Relaxed crystal structures

RbFeMoF6 (I-4m2), relaxed in r2SCAN+U:
{"group": "I-4m2", "cell": {"a": 5.91, "c": 8.18}, "sites": [["Rb", "2a", 0, 0, 0], ["Fe", "2c", 0, 0.5, 0.25], ["Mo", "2d", 0, 0.5, 0.75], ["F", "4f", 0, 0.5, 0.0039], ["F", "8h", 0.2528, 0.7528, 0.25]]}

K2FeVF6 (I4/mmm), relaxed in r2SCAN+U:
{"group": "I4/mmm", "cell": {"a": 5.879, "c": 8.149}, "sites": [["Fe", "2a", 0, 0, 0], ["V", "2b", 0, 0, 0.5], ["K", "4d", 0, 0.5, 0.25], ["F", "4e", 0, 0, 0.2452], ["F", "8h", 0.2513, 0.2513, 0]]}

RbFeF3 (P4/mmm), relaxed in r2SCAN+U:
{"group": "P4/mmm", "cell": {"a": 4.234, "c": 4.075}, "sites": [["Fe", "1a", 0, 0, 0], ["Rb", "1d", 0.5, 0.5, 0.5], ["F", "1b", 0, 0, 0.5], ["F", "2f", 0, 0.5, 0]]}

NaFeF3 (P-1), relaxed in r2SCAN+U:
{"group": "P-1", "cell": {"a": 5.432, "b": 5.502, "c": 5.821, "alpha": 91.57, "beta": 116.45, "gamma": 119.49}, "sites": [["Na", "2i", 0.2178, 0.3588, 0.0741], ["Fe", "2i", 0.1884, 0.8411, 0.5383], ["F", "2i", 0.0116, 0.9474, 0.7286], ["F", "2i", 0.2786, 0.5579, 0.7345], ["F", "2i", 0.3179, 0.7808, 0.2723]]}
